Relaxed structures from a DFT study of one Sb atom on free-standing monolayer h-BN with a four-atom hole (one N and its three neighbours) whose 6 rim atoms each carry one H

They can include metastable forms and reference structures, such as a clean host or a free molecule. Learned potentials proposed many of the starting structures, and made any amorphous part.

A slab (B33H6N35Sb, net moment 1 μB), relaxed in r2SCAN+rVV10:
75
Lattice="14.9964 0 0 -7.4982 12.9873 0 0 0 14" pbc="T T F"
H 1.252 1.277 5.468
N 1.253 2.277 5.579
B 2.521 2.914 5.842
B 0.042 2.955 5.88
N 0.006 4.378 5.91
N 2.516 4.355 5.911
B 1.267 5.083 5.909
H 13.759 1.246 6.038
N 1.26 6.515 5.978
B 0.005 7.228 6.049
N 3.745 2.171 6.062
B 5.004 2.894 6.116
N 5.011 4.339 6.124
B -1.243 5.072 6.102
B 3.765 5.066 6.053
N -1.246 6.506 6.114
N 3.761 6.504 6.122
B 2.51 7.226 6.076
N 0.003 8.666 6.079
B -1.245 9.386 6.146
B 1.254 9.385 6.121
N -1.237 10.828 6.146
B 0.008 11.552 6.142
N 5.015 0.008 6.174
N 7.511 0.009 6.16
B 6.261 0.73 6.153
N 6.259 2.175 6.18
B -2.494 7.222 6.231
N -2.492 8.66 6.227
N 2.501 8.66 6.154
N 1.252 10.827 6.161
B -2.48 11.55 6.225
B 3.767 0.733 6.277
B 8.757 0.725 6.279
N -1.176 2.226 6.29
N 8.765 2.17 6.334
B 7.51 2.893 6.271
N -2.485 4.335 6.265
N 7.509 4.335 6.316
B 6.259 5.058 6.268
B 11.256 5.059 6.342
N -3.74 6.498 6.334
B 5.003 7.217 6.312
B -3.738 9.378 6.349
N -3.712 10.816 6.346
B 2.49 11.539 6.344
B 10.018 2.884 6.419
B 12.503 2.908 6.39
N 10.013 4.329 6.391
B 8.757 5.057 6.386
N 6.255 6.498 6.376
B 10.006 7.22 6.433
B 3.737 9.364 6.375
N 2.497 12.985 6.396
N 11.281 2.155 6.534
N 8.753 6.5 6.45
B 7.499 7.227 6.512
N 4.987 8.646 6.472
N -4.989 8.659 6.481
N 3.711 10.796 6.501
H 7.979 11.336 6.549
B -4.942 11.538 6.527
B 8.754 9.383 6.611
N -6.163 10.809 6.6
N -4.901 12.964 6.601
B 11.225 0.699 6.689
N 7.49 8.666 6.703
B 6.205 9.342 6.837
H 1.787 0.443 6.988
B 4.879 11.469 6.993
N 4.84 12.893 7.113
N 6.046 10.694 7.299
H 13.125 0.324 7.614
H 6.79 11.147 7.806
Sb -0.375 2.057 8.532

A slab (B33H6N35Sb, net moment 1 μB), relaxed in r2SCAN+rVV10:
75
Lattice="14.9964 0 0 -7.4982 12.9873 0 0 0 14" pbc="T T F"
H 13.744 1.247 5.628
H 1.266 1.288 5.741
N -1.263 2.254 5.662
B -0.042 2.961 5.82
N -0.004 4.38 5.838
B -1.263 5.08 5.893
N -1.25 6.511 5.932
B 12.482 2.9 5.95
N -2.506 4.345 5.962
B 1.254 5.077 5.963
N 1.257 6.51 5.988
B -2.499 7.221 6.013
B 0.004 7.228 5.958
N -2.489 8.656 6.009
N 0.009 8.666 5.979
B -1.241 9.383 5.982
N -1.23 10.826 5.99
B -2.475 11.542 6.042
B 0.014 11.551 6.038
N 5.017 0.003 6.067
N 7.51 0.007 6.065
B 6.261 0.728 6.083
N 1.206 2.24 6.085
B 2.518 2.922 6.139
N 2.504 4.349 6.063
B 11.245 5.06 6.084
N -3.748 6.499 6.102
B 2.506 7.225 6.102
B -3.736 9.365 6.099
B 1.257 9.386 6.07
N -3.704 10.798 6.084
N 1.257 10.828 6.095
B 3.772 0.71 6.248
B 8.757 0.727 6.162
N 3.74 2.167 6.217
N 6.252 2.171 6.16
N 8.756 2.17 6.196
N 11.269 2.159 6.22
B 5.001 2.892 6.192
B 7.505 2.892 6.195
B 10.011 2.886 6.192
N 5 4.335 6.207
N 7.502 4.335 6.241
N 10.002 4.332 6.159
B 3.758 5.066 6.151
B 8.751 5.058 6.228
N 3.754 6.503 6.17
B 10.002 7.217 6.219
N -4.99 8.653 6.24
N 2.502 8.662 6.151
N 9.997 0.003 6.272
B 6.254 5.058 6.262
N 6.251 6.499 6.341
N 8.748 6.501 6.285
B 5.001 7.221 6.308
B 3.74 9.376 6.348
N -6.163 10.793 6.299
H 7.984 11.328 6.257
B -4.934 11.502 6.264
B 2.495 11.546 6.267
B 7.499 7.229 6.394
N 4.989 8.654 6.435
B 8.755 9.374 6.373
N 3.721 10.812 6.442
N -4.903 12.913 6.434
B 11.239 0.722 6.47
N 7.495 8.672 6.545
B 6.221 9.363 6.718
B 4.911 11.511 6.856
N 4.875 12.946 6.913
H 1.827 0.265 7.014
N 6.087 10.736 7.134
H 13.185 0.435 7.291
H 6.858 11.201 7.587
Sb 0.633 1.936 8.372

A slab (B33H6N35Sb, net moment 1 μB), relaxed in r2SCAN+rVV10:
75
Lattice="14.9964 0 0 -7.4982 12.9873 0 0 0 14" pbc="T T F"
H 1.244 1.496 5.086
N 1.253 2.346 5.626
H 13.714 1.286 5.735
N -1.263 2.271 5.946
B -0.011 2.965 5.942
B 2.511 2.927 6.039
N 3.744 2.161 6.2
N 2.509 4.342 6.315
N 0.003 4.357 6.306
H 7.944 11.261 6.305
H 1.677 0.435 6.373
B 5.002 2.883 6.375
B 12.503 2.888 6.365
B 1.256 5.065 6.382
N -6.181 10.762 6.38
N 5.004 0 6.524
B 3.776 0.741 6.457
B 6.26 0.719 6.528
N 6.251 2.16 6.486
N -2.493 4.328 6.498
N 5.005 4.325 6.451
B -1.247 5.055 6.472
B 3.756 5.052 6.467
N 1.255 6.495 6.547
B -4.978 11.485 6.537
B 8.757 0.713 6.649
N 11.28 2.143 6.622
N 8.76 2.156 6.623
B 7.507 2.879 6.568
B 10.02 2.869 6.621
N 7.504 4.321 6.592
N 10.008 4.316 6.612
B 6.254 5.044 6.585
B 8.755 5.04 6.638
B 11.256 5.04 6.613
N -1.245 6.491 6.595
N 3.753 6.487 6.607
B 0.004 7.212 6.605
B 2.503 7.21 6.628
B 8.75 9.353 6.65
N -3.729 10.803 6.624
B -2.488 11.541 6.614
N -4.967 12.952 6.635
N 0.006 12.983 6.6
N -3.742 6.481 6.677
N 6.252 6.484 6.706
N 8.751 6.484 6.696
B -2.494 7.204 6.656
B 5 7.206 6.72
B 10.004 7.199 6.704
N -2.492 8.646 6.669
N 2.497 8.647 6.725
N 10.006 8.64 6.689
N 0.002 8.653 6.664
B -3.74 9.357 6.658
B -1.246 9.373 6.666
B 1.251 9.373 6.704
N -1.246 10.819 6.65
N 1.247 10.816 6.713
B 0.004 11.54 6.653
B 7.5 7.212 6.76
B 3.741 9.363 6.849
B 2.495 11.535 6.802
N 2.501 12.979 6.761
B 11.253 0.711 6.873
N 4.993 8.64 6.864
N 7.497 8.66 6.857
N 3.727 10.801 6.927
B 6.234 9.358 7.062
B 4.947 11.509 7.231
N 4.917 12.942 7.248
N 6.142 10.743 7.436
H 13.255 0.445 7.522
H 6.942 11.217 7.836
Sb 2.012 0.291 8.914

A slab (B33H6N35Sb, net moment 1 μB), relaxed in r2SCAN+rVV10:
75
Lattice="14.9964 0 0 -7.4982 12.9873 0 0 0 14" pbc="T T F"
H 1.287 1.334 5.393
N 1.278 2.314 5.623
H 13.764 1.265 5.69
N -1.249 2.263 5.833
B 0.02 2.955 5.835
B 2.526 2.923 5.986
N 0.022 4.369 6.112
N 3.759 2.178 6.193
N 2.53 4.361 6.155
B 1.277 5.077 6.182
N 5.031 0.011 6.341
B 6.272 0.734 6.345
B 5.013 2.898 6.286
B 12.536 2.89 6.276
N 5.025 4.344 6.329
B -1.225 5.066 6.281
B 3.775 5.068 6.305
N 1.277 6.513 6.309
N 7.525 0.012 6.395
B 3.773 0.736 6.379
N 6.271 2.179 6.352
B 7.521 2.899 6.426
N -2.471 4.334 6.358
N -1.223 6.505 6.37
N 3.775 6.508 6.416
B 0.025 7.226 6.358
B 2.524 7.226 6.403
N 0.027 8.669 6.404
B -1.224 9.387 6.424
N -1.215 10.831 6.406
B -2.462 11.553 6.415
B 0.023 11.556 6.424
B 8.763 0.735 6.492
N 11.303 2.142 6.544
N 8.778 2.173 6.476
B 10.035 2.885 6.492
N 7.525 4.34 6.465
N 10.03 4.327 6.482
B 6.273 5.063 6.455
B 8.776 5.058 6.516
B 11.281 5.053 6.47
N -3.72 6.495 6.519
B -2.471 7.219 6.459
N -2.467 8.659 6.465
N 2.52 8.667 6.494
B -3.716 9.379 6.525
B 1.271 9.387 6.461
N -3.691 10.816 6.49
N 1.271 10.834 6.496
H 8.006 11.354 6.548
N 6.272 6.505 6.576
N 8.772 6.503 6.597
B 5.02 7.221 6.566
B 10.028 7.22 6.593
N -4.968 8.659 6.625
N -6.148 10.807 6.601
B -4.929 11.539 6.578
N -4.906 12.963 6.618
N 10.009 0.013 6.676
B 7.52 7.232 6.67
N 5.008 8.658 6.73
B 3.758 9.373 6.676
B 8.777 9.39 6.697
B 2.499 11.55 6.665
N 7.512 8.678 6.828
N 3.735 10.82 6.811
H 1.737 0.426 6.923
B 11.225 0.752 6.875
B 6.243 9.362 6.993
B 4.919 11.481 7.255
N 6.11 10.747 7.408
N 4.828 12.964 7.608
H 6.879 11.249 7.846
H 4.41 12.955 8.549
Sb 14.204 0.913 8.607

A slab (B33H6N35Sb, net moment 1 μB), relaxed in r2SCAN+rVV10:
75
Lattice="14.9964 0 0 -7.4982 12.9873 0 0 0 14" pbc="T T F"
Sb 13.002 0.284 5.088
H 8.047 11.218 6.179
H 1.736 0.443 6.482
N -6.147 10.743 6.575
B -4.95 11.509 6.77
N -4.921 12.942 6.751
B 8.76 9.358 6.948
B 3.741 0.71 7.119
N 10.002 8.64 7.14
B -3.743 9.363 7.147
N -3.729 10.801 7.066
B 7.496 7.211 7.249
N 7.498 8.66 7.157
B -2.495 11.535 7.182
N -2.502 12.979 7.222
B 6.239 0.713 7.331
N 3.741 6.481 7.324
N 6.245 6.484 7.311
N 8.743 6.484 7.3
B 2.493 7.203 7.339
B 4.991 7.198 7.301
B 9.995 7.206 7.284
N -2.498 8.646 7.265
N 2.491 8.645 7.321
N 4.99 8.639 7.317
N -0.002 8.652 7.319
B -1.251 9.372 7.279
B 1.245 9.373 7.317
B 3.738 9.356 7.338
N -1.247 10.815 7.264
N 1.246 10.819 7.326
B -0.005 11.54 7.322
B 8.737 0.719 7.449
N 3.715 2.143 7.374
N 6.236 2.156 7.362
B 4.976 2.868 7.372
B 7.489 2.878 7.42
N 4.988 4.315 7.386
N 7.491 4.32 7.404
B 3.74 5.039 7.387
B 6.24 5.039 7.363
B 8.741 5.043 7.414
N -1.255 6.494 7.446
N 1.244 6.49 7.399
N 11.242 6.487 7.392
B -2.504 7.209 7.366
B -0.005 7.211 7.385
B 6.245 9.353 7.362
N 3.728 10.802 7.368
B 2.488 11.54 7.368
N -0.006 12.982 7.374
N 4.967 12.95 7.363
N 9.992 0 7.456
B 11.22 0.74 7.531
N 8.745 2.16 7.496
N 2.492 4.327 7.502
N 9.991 4.324 7.543
B 1.246 5.055 7.526
B 11.239 5.051 7.529
B 4.976 11.484 7.463
H 13.318 0.432 7.633
B 2.493 2.887 7.634
B 9.994 2.882 7.613
B -1.257 5.064 7.613
N 6.178 10.761 7.632
N 12.487 4.341 7.68
N -0.004 4.357 7.692
H 7.049 11.26 7.712
N 11.252 2.16 7.79
B 12.484 2.926 7.955
N 1.263 2.271 8.057
B 0.01 2.965 8.058
H 1.282 1.286 8.267
N -1.255 2.345 8.371
H 13.75 1.496 8.912

A slab (B33H6N35Sb, net moment 1 μB), relaxed in r2SCAN+rVV10:
75
Lattice="14.9964 0 0 -7.4982 12.9873 0 0 0 14" pbc="T T F"
H 1.25 1.394 4.938
H 13.693 1.283 5.341
N 1.24 2.322 5.325
N -1.28 2.26 5.586
B -0.022 2.952 5.591
B 2.494 2.911 5.723
N 3.725 2.153 5.895
N -0.015 4.349 5.939
B 3.742 0.708 6.048
B 4.981 2.871 6.041
B 12.483 2.879 5.998
N 2.491 4.334 5.974
B 1.24 5.054 6.023
B 6.241 0.705 6.109
N 6.235 2.15 6.114
N 4.987 4.314 6.129
N 12.485 4.318 6.139
B -1.265 5.046 6.103
B 3.739 5.04 6.131
H 7.939 11.262 6.08
N -2.504 12.97 6.084
B 8.738 0.702 6.245
N 8.742 2.146 6.243
N 11.261 2.133 6.245
B 7.488 2.868 6.204
N -1.263 6.481 6.224
N 1.237 6.484 6.179
B -0.014 7.201 6.224
N -3.736 10.789 6.248
N -1.256 10.804 6.218
B -4.98 11.506 6.236
B -2.501 11.526 6.185
B -0.011 11.527 6.222
N -4.954 12.93 6.202
N -0.009 12.97 6.175
B 10 2.86 6.253
N 7.486 4.31 6.261
N 9.989 4.306 6.27
B 6.236 5.032 6.263
B 8.737 5.031 6.315
B 11.237 5.032 6.267
N 3.735 6.476 6.267
N 11.236 6.472 6.342
B -2.511 7.195 6.298
B 2.485 7.198 6.267
N -2.508 8.635 6.3
N -0.014 8.641 6.265
B -3.756 9.352 6.321
B -1.262 9.362 6.261
B 1.233 9.361 6.305
N -6.199 10.77 6.259
N 1.232 10.803 6.298
H 1.687 0.437 6.382
N 6.234 6.472 6.398
N 8.733 6.475 6.404
B 4.981 7.192 6.399
B 9.987 7.192 6.405
N 2.479 8.635 6.352
N 9.989 8.632 6.421
B 8.734 9.353 6.442
B 2.475 11.523 6.407
N 2.482 12.967 6.365
B 11.228 0.7 6.488
B 7.481 7.2 6.476
N 4.97 8.625 6.547
B 3.72 9.35 6.497
N 7.476 8.647 6.609
N 3.704 10.789 6.565
B 6.206 9.337 6.778
B 4.915 11.497 6.89
N 4.889 12.931 6.877
H 13.222 0.451 7.13
N 6.094 10.724 7.15
H 6.903 11.186 7.533
Sb 0.453 1.85 9.062

A slab (B33H6N35Sb, net moment 1 μB), relaxed in r2SCAN+rVV10:
75
Lattice="14.9964 0 0 -7.4982 12.9873 0 0 0 14" pbc="T T F"
Sb 6.18 11.628 4.937
H 1.262 1.402 6.468
N 1.257 2.34 6.834
H 13.719 1.304 6.863
N -1.256 2.283 7.104
B -0.001 2.978 7.085
B 2.514 2.942 7.195
N 3.747 2.19 7.368
N 0.006 4.384 7.394
N 2.513 4.371 7.411
N 5.016 0.021 7.548
B 3.766 0.748 7.543
B 5.003 2.909 7.492
B 12.506 2.912 7.487
B -1.244 5.083 7.548
B 1.26 5.091 7.456
N 7.511 0.021 7.614
B 6.263 0.744 7.558
N 6.257 2.188 7.562
N -2.491 4.354 7.598
N 5.009 4.354 7.563
B 3.76 5.079 7.557
N -1.242 6.519 7.647
N 1.259 6.524 7.59
B 0.007 7.239 7.637
N -1.234 10.842 7.65
H 7.964 11.315 7.636
B -2.479 11.565 7.643
B 8.759 0.74 7.695
N 8.763 2.184 7.697
N 11.28 2.169 7.733
B 7.51 2.907 7.651
B 10.021 2.898 7.718
N 7.508 4.35 7.704
N 10.01 4.345 7.724
B 6.257 5.072 7.699
B 11.259 5.069 7.716
N 3.757 6.516 7.682
B -2.491 7.234 7.727
B 2.507 7.237 7.677
N -2.488 8.674 7.732
N 0.007 8.68 7.675
B -1.241 9.4 7.684
B 1.254 9.399 7.718
N -3.714 10.83 7.725
N 1.254 10.841 7.721
B 0.011 11.565 7.652
N -4.926 12.974 7.746
N 10 0.017 7.824
B 8.758 5.07 7.762
N -3.74 6.511 7.781
N 6.255 6.512 7.833
B 5.002 7.231 7.825
N 2.501 8.675 7.764
B -3.735 9.391 7.779
N -6.176 10.817 7.804
B -4.955 11.55 7.76
H 1.72 0.484 7.936
N 8.753 6.514 7.852
B 7.502 7.24 7.926
B 10.008 7.231 7.854
N -4.987 8.672 7.885
B 3.739 9.387 7.93
B 8.755 9.394 7.936
B 2.494 11.56 7.852
B 11.244 0.737 7.977
N 4.989 8.664 7.985
N 3.723 10.826 8.021
N 7.495 8.686 8.082
B 6.221 9.371 8.25
B 4.925 11.529 8.385
N 4.895 12.964 8.397
H 13.225 0.485 8.652
N 6.098 10.748 8.66
H 6.902 11.201 9.063
